Relaxed structures: Fm-3m Ca(110) on Cmcm HfGe2(010)

2 cells of Ca(110) on 3 of HfGe2(010), with [1-10] along [100]; the film is strained by +0.8% and −3.8% in the plane and −0.2% along its normal. The learned potential PET-MAD placed the film on the substrate, for up to three pairs of terminations. DFT then relaxed up to 6 Å on each side of the interface, with the rest of the substrate held and the rest of the film rigid, and the same atoms of each slab alone.

The interface (Ca12Ge24Hf12), relaxed in r2SCAN+rVV10:
48
Lattice="0 3.7797 0 -11.1984 0 0 0 0 38.4" pbc="T T F"
Ge -10.265 1.887 6.915
Ge -6.532 1.887 6.915
Ge -2.8 1.887 6.915
Hf -8.402 3.778 7.074
Hf -4.669 3.778 7.074
Hf -0.936 3.778 7.074
Ge -8.4 1.887 9.045
Ge -4.667 1.887 9.045
Ge -0.935 1.887 9.045
Hf -10.265 3.775 9.769
Hf -6.532 3.775 9.769
Hf -2.799 3.775 9.769
Ge -8.399 0 11.906
Ge -4.666 0 11.906
Ge -0.933 0 11.906
Ge -10.265 1.89 11.898
Ge -6.532 1.89 11.898
Ge -2.8 1.89 11.898
Hf -8.399 1.89 14.056
Hf -4.666 1.89 14.056
Hf -0.933 1.89 14.056
Ge -10.265 0 14.752
Ge -6.532 0 14.752
Ge -2.8 0 14.752
Ge -8.399 0 16.57
Ge -4.668 0.001 16.563
Ge -0.931 0.001 16.563
Hf -10.259 1.89 17.169
Hf -6.537 1.89 17.168
Hf -2.799 1.891 17.157
Ge -10.249 0.001 19.385
Ge -6.548 0 19.385
Ge -2.799 0.001 19.376
Ge -8.398 1.888 19.435
Ge -4.666 1.893 19.375
Ge -0.932 1.893 19.376
Ca -4.713 0.01 21.727
Ca -0.885 0.009 21.728
Ca -8.398 3.766 21.819
Ca -2.8 1.952 24.523
Ca -6.35 1.828 25.15
Ca -10.45 1.826 25.161
Ca -8.39 3.76 27.759
Ca -2.791 3.76 27.759
Ca -11.191 1.865 29.685
Ca -5.591 1.865 29.685
Ca -8.39 3.752 31.583
Ca -2.791 3.752 31.583

The strained slab of Fm-3m Ca(110) alone (Ca12), relaxed in r2SCAN+rVV10:
12
Lattice="0 3.7797 0 -11.1984 0 0 0 0 23.04" pbc="T T F"
Ca -11.19 1.873 6.632
Ca -5.591 1.873 6.632
Ca -8.391 3.767 8.571
Ca -2.792 3.767 8.571
Ca -11.191 1.882 10.499
Ca -5.592 1.882 10.499
Ca -8.392 3.773 12.493
Ca -2.793 3.773 12.493
Ca -11.193 1.878 14.419
Ca -5.594 1.878 14.419
Ca -8.392 3.765 16.317
Ca -2.793 3.765 16.317

The interface (Ca12Ge24Hf12), relaxed in r2SCAN+rVV10:
48
Lattice="0 3.7797 0 -11.1984 0 0 0 0 38.4" pbc="T T F"
Ge -8.396 0.011 6.946
Ge -4.663 0.011 6.946
Ge -0.93 0.011 6.946
Ge -10.266 1.896 6.927
Ge -6.533 1.896 6.927
Ge -2.8 1.896 6.927
Hf -8.399 1.889 9.235
Hf -4.666 1.889 9.235
Hf -0.933 1.889 9.235
Ge -10.265 3.778 9.596
Ge -6.532 3.778 9.596
Ge -2.8 3.778 9.596
Ge -8.399 0 11.489
Ge -4.666 0 11.489
Ge -0.933 0 11.489
Hf -10.265 1.89 12.185
Hf -6.532 1.89 12.185
Hf -2.8 1.89 12.185
Ge -10.265 0 14.335
Ge -6.532 0 14.335
Ge -2.8 0 14.335
Ge -8.399 1.89 14.343
Ge -4.666 1.89 14.343
Ge -0.933 1.89 14.343
Hf -8.413 0 16.5
Hf -4.652 0 16.499
Hf -0.933 0 16.498
Ge -6.533 1.89 17.245
Ge -10.323 1.89 17.296
Ge -2.742 1.89 17.296
Ge -8.48 1.89 19.047
Ge -4.587 1.89 19.047
Hf -10.533 0 19.358
Hf -2.534 0 19.358
Hf -6.533 0 19.497
Ge -0.934 1.89 20.726
Ca -8.955 1.891 21.895
Ca -4.112 1.89 21.895
Ca -0.935 0.002 23.088
Ca -6.534 0.004 23.99
Ca -9.476 1.898 25.701
Ca -3.592 1.899 25.701
Ca -6.534 0.01 27.726
Ca -0.935 0.01 27.726
Ca -9.335 1.894 29.652
Ca -3.736 1.894 29.652
Ca -6.534 0.002 31.55
Ca -0.935 0.002 31.55
